Relaxed surfaces of Ni3In2Sb (P-3m1)

Miller indices refer to the conventional cell with roughly a = 5.3 Å, c = 25.6 Å. A slab's termination, or an adsorbate's site, needn't be the most stable one. Unless it was free, the lattice is the bulk crystal's, which may come from another functional.

A (0001) slab (24 In, 36 Ni and 12 Sb atoms), relaxed in r2SCAN:
72
Lattice="5.2772 0 0 0 9.1404 0 0 0 39.9113" pbc="T T F"
Sb 2.639 7.733 7.129
Sb 0 5.974 7.181
Sb 0 0.15 8.838
Sb 2.639 4.425 8.847
Ni 2.639 0.028 9.242
Ni 1.332 6.873 9.215
Ni 3.945 6.873 9.215
Ni 0 4.536 9.274
Ni 1.307 2.295 9.383
Ni 3.97 2.295 9.383
In 2.639 1.496 11.41
Sb 0 3.065 11.417
In 0 6.124 11.358
Sb 2.639 7.607 11.377
Ni 1.31 2.293 13.492
Ni 3.967 2.293 13.492
Ni 0 4.578 13.479
Ni 1.328 6.86 13.481
Ni 3.949 6.86 13.481
Ni 2.639 9.118 13.491
In 0 0 13.583
In 2.639 4.573 13.579
In 2.639 1.529 15.641
In 0 6.096 15.64
In 0 3.048 15.656
In 2.639 7.616 15.659
In 0 0.001 17.813
Ni 2.639 0.01 17.804
Ni 1.323 2.284 17.808
Ni 3.954 2.284 17.808
Ni 0 4.572 17.802
In 2.639 4.572 17.812
Ni 1.314 6.854 17.803
Ni 3.963 6.854 17.803
In 2.639 7.618 19.946
In 2.639 1.522 19.965
In 0 3.05 19.954
In 0 6.091 19.957
In 0 -0.001 22.098
Ni 1.314 2.287 22.108
Ni 3.963 2.287 22.108
Ni 0 4.568 22.109
In 2.639 4.569 22.099
Ni 1.323 6.856 22.104
Ni 3.954 6.856 22.104
Ni 2.639 9.13 22.108
In 2.639 1.525 24.252
In 0 3.044 24.271
In 0 6.093 24.255
In 2.639 7.612 24.27
In 0 0 26.328
In 2.639 4.568 26.332
Ni 2.639 0.022 26.42
Ni 1.328 2.28 26.43
Ni 3.949 2.28 26.43
Ni 0 4.562 26.432
Ni 1.31 6.848 26.42
Ni 3.967 6.848 26.42
Sb 2.639 1.534 28.535
Sb 0 6.075 28.494
In 2.639 7.645 28.501
In 0 3.017 28.553
Ni 1.307 6.845 30.529
Ni 3.97 6.845 30.529
Ni 0 4.605 30.637
Ni 1.332 2.268 30.696
Ni 3.945 2.268 30.696
Ni 2.639 9.113 30.669
Sb 2.639 4.715 31.064
Sb 0 8.991 31.073
Sb 0 3.167 32.731
Sb 2.639 1.407 32.783

A (0001) slab with H added as an adsorbate (1 H, 24 In, 36 Ni and 12 Sb atoms), relaxed in r2SCAN with the first 62 atoms held:
73
Lattice="5.2772 0 0 0 9.1404 0 0 0 39.9113" pbc="T T F"
Sb 0 5.974 5.931
Sb 2.639 7.733 5.879
Sb 0 0.15 7.588
Sb 2.639 4.425 7.597
Ni 2.639 0.028 7.992
Ni 0 4.536 8.024
Ni 1.332 6.873 7.965
Ni 3.945 6.873 7.965
Ni 1.307 2.295 8.133
Ni 3.97 2.295 8.133
In 0 6.124 10.108
Sb 2.639 7.607 10.127
In 2.639 1.496 10.16
Sb 0 3.065 10.167
Ni 1.31 2.293 12.242
Ni 3.967 2.293 12.242
Ni 0 4.578 12.229
Ni 1.328 6.86 12.231
Ni 3.949 6.86 12.231
Ni 2.639 9.118 12.241
In 0 0 12.333
In 2.639 4.573 12.329
In 2.639 1.529 14.391
In 0 3.048 14.406
In 0 6.096 14.39
In 2.639 7.616 14.409
In 0 0.001 16.563
Ni 2.639 0.01 16.554
Ni 1.323 2.284 16.558
Ni 3.954 2.284 16.558
Ni 0 4.572 16.552
In 2.639 4.572 16.562
Ni 1.314 6.854 16.553
Ni 3.963 6.854 16.553
In 2.639 1.522 18.715
In 0 3.05 18.704
In 0 6.091 18.707
In 2.639 7.618 18.696
In 0 -0.001 20.848
In 2.639 4.569 20.849
Ni 1.314 2.287 20.858
Ni 3.963 2.287 20.858
Ni 0 4.568 20.859
Ni 1.323 6.856 20.854
Ni 3.954 6.856 20.854
Ni 2.639 9.13 20.858
In 2.639 1.525 23.002
In 0 3.044 23.021
In 0 6.093 23.005
In 2.639 7.612 23.02
In 0 0 25.078
In 2.639 4.568 25.082
Ni 2.639 0.022 25.17
Ni 1.328 2.28 25.18
Ni 3.949 2.28 25.18
Ni 0 4.562 25.182
Ni 1.31 6.848 25.17
Ni 3.967 6.848 25.17
Sb 0 6.075 27.244
Sb 2.639 1.534 27.285
In 0 3.017 27.303
In 2.639 7.645 27.251
Ni 1.317 6.843 29.336
Ni 3.96 6.842 29.336
Ni 1.322 2.231 29.439
Ni 3.948 2.241 29.438
Ni 0.003 4.617 29.37
Ni 2.641 9.094 29.483
Sb 2.639 4.624 29.83
Sb 0 9.03 29.885
H 2.639 7.568 30.089
Sb 0.001 3.203 31.473
Sb 2.64 1.482 31.568

A (0001) slab with H added as an adsorbate (1 H, 24 In, 36 Ni and 12 Sb atoms), relaxed in r2SCAN with the first 62 atoms held:
73
Lattice="5.2772 0 0 0 9.1404 0 0 0 39.9113" pbc="T T F"
Sb 0 5.974 5.931
Sb 2.639 7.733 5.879
Sb 0 0.15 7.588
Sb 2.639 4.425 7.597
Ni 2.639 0.028 7.992
Ni 0 4.536 8.024
Ni 1.332 6.873 7.965
Ni 3.945 6.873 7.965
Ni 1.307 2.295 8.133
Ni 3.97 2.295 8.133
In 0 6.124 10.108
Sb 2.639 7.607 10.127
In 2.639 1.496 10.16
Sb 0 3.065 10.167
Ni 1.31 2.293 12.242
Ni 3.967 2.293 12.242
Ni 0 4.578 12.229
Ni 1.328 6.86 12.231
Ni 3.949 6.86 12.231
Ni 2.639 9.118 12.241
In 0 0 12.333
In 2.639 4.573 12.329
In 2.639 1.529 14.391
In 0 3.048 14.406
In 0 6.096 14.39
In 2.639 7.616 14.409
In 0 0.001 16.563
Ni 2.639 0.01 16.554
Ni 1.323 2.284 16.558
Ni 3.954 2.284 16.558
Ni 0 4.572 16.552
In 2.639 4.572 16.562
Ni 1.314 6.854 16.553
Ni 3.963 6.854 16.553
In 2.639 1.522 18.715
In 0 3.05 18.704
In 0 6.091 18.707
In 2.639 7.618 18.696
In 0 -0.001 20.848
In 2.639 4.569 20.849
Ni 1.314 2.287 20.858
Ni 3.963 2.287 20.858
Ni 0 4.568 20.859
Ni 1.323 6.856 20.854
Ni 3.954 6.856 20.854
Ni 2.639 9.13 20.858
In 2.639 1.525 23.002
In 0 3.044 23.021
In 0 6.093 23.005
In 2.639 7.612 23.02
In 0 0 25.078
In 2.639 4.568 25.082
Ni 2.639 0.022 25.17
Ni 1.328 2.28 25.18
Ni 3.949 2.28 25.18
Ni 0 4.562 25.182
Ni 1.31 6.848 25.17
Ni 3.967 6.848 25.17
Sb 0 6.075 27.244
Sb 2.639 1.534 27.285
In 0 3.017 27.303
In 2.639 7.645 27.251
Ni 1.305 6.854 29.347
Ni 3.972 6.854 29.347
Ni 1.337 2.303 29.442
Ni 3.94 2.303 29.442
Ni 0 4.619 29.438
Ni 2.639 9.115 29.404
Sb 0 9.073 29.831
Sb 2.639 4.68 29.92
H 0 6.123 30.128
Sb 2.639 1.387 31.528
Sb 0 3.119 31.518

A (0001) slab with H added as an adsorbate (1 H, 24 In, 36 Ni and 12 Sb atoms), relaxed in r2SCAN with the first 62 atoms held:
73
Lattice="5.2772 0 0 0 9.1404 0 0 0 39.9113" pbc="T T F"
Sb 0 5.974 5.931
Sb 2.639 7.733 5.879
Sb 0 0.15 7.588
Sb 2.639 4.425 7.597
Ni 2.639 0.028 7.992
Ni 0 4.536 8.024
Ni 1.332 6.873 7.965
Ni 3.945 6.873 7.965
Ni 1.307 2.295 8.133
Ni 3.97 2.295 8.133
In 0 6.124 10.108
Sb 2.639 7.607 10.127
In 2.639 1.496 10.16
Sb 0 3.065 10.167
Ni 1.31 2.293 12.242
Ni 3.967 2.293 12.242
Ni 0 4.578 12.229
Ni 1.328 6.86 12.231
Ni 3.949 6.86 12.231
Ni 2.639 9.118 12.241
In 0 0 12.333
In 2.639 4.573 12.329
In 2.639 1.529 14.391
In 0 3.048 14.406
In 0 6.096 14.39
In 2.639 7.616 14.409
In 0 0.001 16.563
Ni 2.639 0.01 16.554
Ni 1.323 2.284 16.558
Ni 3.954 2.284 16.558
Ni 0 4.572 16.552
In 2.639 4.572 16.562
Ni 1.314 6.854 16.553
Ni 3.963 6.854 16.553
In 2.639 1.522 18.715
In 0 3.05 18.704
In 0 6.091 18.707
In 2.639 7.618 18.696
In 0 -0.001 20.848
In 2.639 4.569 20.849
Ni 1.314 2.287 20.858
Ni 3.963 2.287 20.858
Ni 0 4.568 20.859
Ni 1.323 6.856 20.854
Ni 3.954 6.856 20.854
Ni 2.639 9.13 20.858
In 2.639 1.525 23.002
In 0 3.044 23.021
In 0 6.093 23.005
In 2.639 7.612 23.02
In 0 0 25.078
In 2.639 4.568 25.082
Ni 2.639 0.022 25.17
Ni 1.328 2.28 25.18
Ni 3.949 2.28 25.18
Ni 0 4.562 25.182
Ni 1.31 6.848 25.17
Ni 3.967 6.848 25.17
Sb 0 6.075 27.244
Sb 2.639 1.534 27.285
In 0 3.017 27.303
In 2.639 7.645 27.251
Ni 1.287 6.863 29.29
Ni 3.973 6.877 29.292
Ni 1.444 2.41 29.436
Ni 5.236 4.61 29.396
Ni 2.565 9.1 29.413
Ni 4.038 2.124 29.464
Sb 5.267 8.981 29.834
Sb 2.633 4.748 29.913
Sb 2.609 1.396 31.515
Sb 0.009 3.141 31.461
H 2.632 4.73 31.633

A (0001) slab with S added as an adsorbate (24 In, 36 Ni, 1 S and 12 Sb atoms), relaxed in r2SCAN with the first 62 atoms held:
73
Lattice="5.2772 0 0 0 9.1404 0 0 0 39.9113" pbc="T T F"
Sb 0 5.974 5.931
Sb 2.639 7.733 5.879
Sb 0 0.15 7.588
Sb 2.639 4.425 7.597
Ni 2.639 0.028 7.992
Ni 0 4.536 8.024
Ni 1.332 6.873 7.965
Ni 3.945 6.873 7.965
Ni 1.307 2.295 8.133
Ni 3.97 2.295 8.133
In 0 6.124 10.108
Sb 2.639 7.607 10.127
In 2.639 1.496 10.16
Sb 0 3.065 10.167
Ni 1.31 2.293 12.242
Ni 3.967 2.293 12.242
Ni 0 4.578 12.229
Ni 1.328 6.86 12.231
Ni 3.949 6.86 12.231
Ni 2.639 9.118 12.241
In 0 0 12.333
In 2.639 4.573 12.329
In 2.639 1.529 14.391
In 0 3.048 14.406
In 0 6.096 14.39
In 2.639 7.616 14.409
In 0 0.001 16.563
Ni 2.639 0.01 16.554
Ni 1.323 2.284 16.558
Ni 3.954 2.284 16.558
Ni 0 4.572 16.552
In 2.639 4.572 16.562
Ni 1.314 6.854 16.553
Ni 3.963 6.854 16.553
In 2.639 1.522 18.715
In 0 3.05 18.704
In 0 6.091 18.707
In 2.639 7.618 18.696
In 0 -0.001 20.848
In 2.639 4.569 20.849
Ni 1.314 2.287 20.858
Ni 3.963 2.287 20.858
Ni 0 4.568 20.859
Ni 1.323 6.856 20.854
Ni 3.954 6.856 20.854
Ni 2.639 9.13 20.858
In 2.639 1.525 23.002
In 0 3.044 23.021
In 0 6.093 23.005
In 2.639 7.612 23.02
In 0 0 25.078
In 2.639 4.568 25.082
Ni 2.639 0.022 25.17
Ni 1.328 2.28 25.18
Ni 3.949 2.28 25.18
Ni 0 4.562 25.182
Ni 1.31 6.848 25.17
Ni 3.967 6.848 25.17
Sb 0 6.075 27.244
Sb 2.639 1.534 27.285
In 0 3.017 27.303
In 2.639 7.645 27.251
Ni 1.285 6.851 29.339
Ni 3.992 6.851 29.339
Ni 1.317 2.255 29.448
Ni 3.96 2.255 29.448
Ni 0 4.61 29.356
Ni 2.639 9.121 29.476
Sb 2.639 4.571 29.632
Sb 0 9.097 30.109
S 2.639 7.456 30.907
Sb 0 3.244 31.455
Sb 2.639 1.49 31.576

A (0001) slab with S added as an adsorbate (24 In, 36 Ni, 1 S and 12 Sb atoms), relaxed in r2SCAN with the first 62 atoms held:
73
Lattice="5.2772 0 0 0 9.1404 0 0 0 39.9113" pbc="T T F"
Sb 0 5.974 5.931
Sb 2.639 7.733 5.879
Sb 0 0.15 7.588
Sb 2.639 4.425 7.597
Ni 2.639 0.028 7.992
Ni 0 4.536 8.024
Ni 1.332 6.873 7.965
Ni 3.945 6.873 7.965
Ni 1.307 2.295 8.133
Ni 3.97 2.295 8.133
In 0 6.124 10.108
Sb 2.639 7.607 10.127
In 2.639 1.496 10.16
Sb 0 3.065 10.167
Ni 1.31 2.293 12.242
Ni 3.967 2.293 12.242
Ni 0 4.578 12.229
Ni 1.328 6.86 12.231
Ni 3.949 6.86 12.231
Ni 2.639 9.118 12.241
In 0 0 12.333
In 2.639 4.573 12.329
In 2.639 1.529 14.391
In 0 3.048 14.406
In 0 6.096 14.39
In 2.639 7.616 14.409
In 0 0.001 16.563
Ni 2.639 0.01 16.554
Ni 1.323 2.284 16.558
Ni 3.954 2.284 16.558
Ni 0 4.572 16.552
In 2.639 4.572 16.562
Ni 1.314 6.854 16.553
Ni 3.963 6.854 16.553
In 2.639 1.522 18.715
In 0 3.05 18.704
In 0 6.091 18.707
In 2.639 7.618 18.696
In 0 -0.001 20.848
In 2.639 4.569 20.849
Ni 1.314 2.287 20.858
Ni 3.963 2.287 20.858
Ni 0 4.568 20.859
Ni 1.323 6.856 20.854
Ni 3.954 6.856 20.854
Ni 2.639 9.13 20.858
In 2.639 1.525 23.002
In 0 3.044 23.021
In 0 6.093 23.005
In 2.639 7.612 23.02
In 0 0 25.078
In 2.639 4.568 25.082
Ni 2.639 0.022 25.17
Ni 1.328 2.28 25.18
Ni 3.949 2.28 25.18
Ni 0 4.562 25.182
Ni 1.31 6.848 25.17
Ni 3.967 6.848 25.17
Sb 0 6.075 27.244
Sb 2.639 1.534 27.285
In 0 3.017 27.303
In 2.639 7.645 27.251
Ni 1.342 2.282 29.448
Ni 3.935 2.282 29.448
Ni 1.341 6.846 29.366
Ni 3.937 6.846 29.366
Ni 2.639 9.12 29.365
Ni 0 4.567 29.488
Sb 0 9.122 29.608
Sb 2.639 4.633 30.196
S 0 6.224 30.957
Sb 2.639 1.309 31.495
Sb 0 3.052 31.546

A (0001) slab (24 In, 36 Ni and 12 Sb atoms), relaxed in HSE06+D4 with the first 62 atoms held:
72
Lattice="5.2772 0 0 0 9.1404 0 0 0 39.9113" pbc="T T F"
Sb 0 5.974 5.931
Sb 2.639 7.733 5.879
Sb 0 0.15 7.588
Sb 2.639 4.425 7.597
Ni 2.639 0.028 7.992
Ni 0 4.536 8.024
Ni 1.332 6.873 7.965
Ni 3.945 6.873 7.965
Ni 1.307 2.295 8.133
Ni 3.97 2.295 8.133
In 0 6.124 10.108
Sb 2.639 7.607 10.127
In 2.639 1.496 10.16
Sb 0 3.065 10.167
Ni 1.31 2.293 12.242
Ni 3.967 2.293 12.242
Ni 0 4.578 12.229
Ni 1.328 6.86 12.231
Ni 3.949 6.86 12.231
Ni 2.639 9.118 12.241
In 0 0 12.333
In 2.639 4.573 12.329
In 2.639 1.529 14.391
In 0 3.048 14.406
In 0 6.096 14.39
In 2.639 7.616 14.409
In 0 0.001 16.563
Ni 2.639 0.01 16.554
Ni 1.323 2.284 16.558
Ni 3.954 2.284 16.558
Ni 0 4.572 16.552
In 2.639 4.572 16.562
Ni 1.314 6.854 16.553
Ni 3.963 6.854 16.553
In 2.639 1.522 18.715
In 0 3.05 18.704
In 0 6.091 18.707
In 2.639 7.618 18.696
In 0 -0.001 20.848
In 2.639 4.569 20.849
Ni 1.314 2.287 20.858
Ni 3.963 2.287 20.858
Ni 0 4.568 20.859
Ni 1.323 6.856 20.854
Ni 3.954 6.856 20.854
Ni 2.639 9.13 20.858
In 2.639 1.525 23.002
In 0 3.044 23.021
In 0 6.093 23.005
In 2.639 7.612 23.02
In 0 0 25.078
In 2.639 4.568 25.082
Ni 2.639 0.022 25.17
Ni 1.328 2.28 25.18
Ni 3.949 2.28 25.18
Ni 0 4.562 25.182
Ni 1.31 6.848 25.17
Ni 3.967 6.848 25.17
Sb 0 6.075 27.244
Sb 2.639 1.534 27.285
In 0 3.017 27.303
In 2.639 7.645 27.251
Ni 1.303 6.845 29.248
Ni 3.975 6.845 29.248
Ni 0 4.598 29.338
Ni 1.34 2.267 29.389
Ni 3.937 2.267 29.389
Ni 2.639 9.135 29.369
Sb 2.639 4.681 29.633
Sb 0 9.03 29.641
Sb 2.639 1.391 31.447
Sb 0 3.154 31.375

A (0001) slab with H added as an adsorbate (1 H, 24 In, 36 Ni and 12 Sb atoms), relaxed in HSE06+D4 with the first 62 atoms held:
73
Lattice="5.2772 0 0 0 9.1404 0 0 0 39.9113" pbc="T T F"
Sb 0 5.974 5.931
Sb 2.639 7.733 5.879
Sb 0 0.15 7.588
Sb 2.639 4.425 7.597
Ni 2.639 0.028 7.992
Ni 0 4.536 8.024
Ni 1.332 6.873 7.965
Ni 3.945 6.873 7.965
Ni 1.307 2.295 8.133
Ni 3.97 2.295 8.133
In 0 6.124 10.108
Sb 2.639 7.607 10.127
In 2.639 1.496 10.16
Sb 0 3.065 10.167
Ni 1.31 2.293 12.242
Ni 3.967 2.293 12.242
Ni 0 4.578 12.229
Ni 1.328 6.86 12.231
Ni 3.949 6.86 12.231
Ni 2.639 9.118 12.241
In 0 0 12.333
In 2.639 4.573 12.329
In 2.639 1.529 14.391
In 0 3.048 14.406
In 0 6.096 14.39
In 2.639 7.616 14.409
In 0 0.001 16.563
Ni 2.639 0.01 16.554
Ni 1.323 2.284 16.558
Ni 3.954 2.284 16.558
Ni 0 4.572 16.552
In 2.639 4.572 16.562
Ni 1.314 6.854 16.553
Ni 3.963 6.854 16.553
In 2.639 1.522 18.715
In 0 3.05 18.704
In 0 6.091 18.707
In 2.639 7.618 18.696
In 0 -0.001 20.848
In 2.639 4.569 20.849
Ni 1.314 2.287 20.858
Ni 3.963 2.287 20.858
Ni 0 4.568 20.859
Ni 1.323 6.856 20.854
Ni 3.954 6.856 20.854
Ni 2.639 9.13 20.858
In 2.639 1.525 23.002
In 0 3.044 23.021
In 0 6.093 23.005
In 2.639 7.612 23.02
In 0 0 25.078
In 2.639 4.568 25.082
Ni 2.639 0.022 25.17
Ni 1.328 2.28 25.18
Ni 3.949 2.28 25.18
Ni 0 4.562 25.182
Ni 1.31 6.848 25.17
Ni 3.967 6.848 25.17
Sb 0 6.075 27.244
Sb 2.639 1.534 27.285
In 0 3.017 27.303
In 2.639 7.645 27.251
Ni 0.003 4.609 29.318
Ni 1.323 6.847 29.313
Ni 3.953 6.846 29.313
Ni 1.329 2.213 29.382
Ni 3.943 2.221 29.382
Ni 2.641 9.085 29.474
Sb 2.639 4.58 29.64
Sb 0 9.062 29.638
H 2.639 7.553 30.066
Sb 0.001 3.183 31.364
Sb 2.639 1.488 31.49

A (0001) slab with S added as an adsorbate (24 In, 36 Ni, 1 S and 12 Sb atoms), relaxed in HSE06+D4 with the first 62 atoms held:
73
Lattice="5.2772 0 0 0 9.1404 0 0 0 39.9113" pbc="T T F"
Sb 0 5.974 5.931
Sb 2.639 7.733 5.879
Sb 0 0.15 7.588
Sb 2.639 4.425 7.597
Ni 2.639 0.028 7.992
Ni 0 4.536 8.024
Ni 1.332 6.873 7.965
Ni 3.945 6.873 7.965
Ni 1.307 2.295 8.133
Ni 3.97 2.295 8.133
In 0 6.124 10.108
Sb 2.639 7.607 10.127
In 2.639 1.496 10.16
Sb 0 3.065 10.167
Ni 1.31 2.293 12.242
Ni 3.967 2.293 12.242
Ni 0 4.578 12.229
Ni 1.328 6.86 12.231
Ni 3.949 6.86 12.231
Ni 2.639 9.118 12.241
In 0 0 12.333
In 2.639 4.573 12.329
In 2.639 1.529 14.391
In 0 3.048 14.406
In 0 6.096 14.39
In 2.639 7.616 14.409
In 0 0.001 16.563
Ni 2.639 0.01 16.554
Ni 1.323 2.284 16.558
Ni 3.954 2.284 16.558
Ni 0 4.572 16.552
In 2.639 4.572 16.562
Ni 1.314 6.854 16.553
Ni 3.963 6.854 16.553
In 2.639 1.522 18.715
In 0 3.05 18.704
In 0 6.091 18.707
In 2.639 7.618 18.696
In 0 -0.001 20.848
In 2.639 4.569 20.849
Ni 1.314 2.287 20.858
Ni 3.963 2.287 20.858
Ni 0 4.568 20.859
Ni 1.323 6.856 20.854
Ni 3.954 6.856 20.854
Ni 2.639 9.13 20.858
In 2.639 1.525 23.002
In 0 3.044 23.021
In 0 6.093 23.005
In 2.639 7.612 23.02
In 0 0 25.078
In 2.639 4.568 25.082
Ni 2.639 0.022 25.17
Ni 1.328 2.28 25.18
Ni 3.949 2.28 25.18
Ni 0 4.562 25.182
Ni 1.31 6.848 25.17
Ni 3.967 6.848 25.17
Sb 0 6.075 27.244
Sb 2.639 1.534 27.285
In 0 3.017 27.303
In 2.639 7.645 27.251
Ni 0 4.604 29.323
Ni 1.297 6.83 29.308
Ni 3.98 6.83 29.308
Ni 1.326 2.253 29.397
Ni 3.951 2.253 29.397
Ni 2.639 9.113 29.396
Sb 2.639 4.548 29.519
Sb 0 9.112 30.089
S 2.639 7.507 30.827
Sb 0 3.195 31.356
Sb 2.639 1.431 31.494
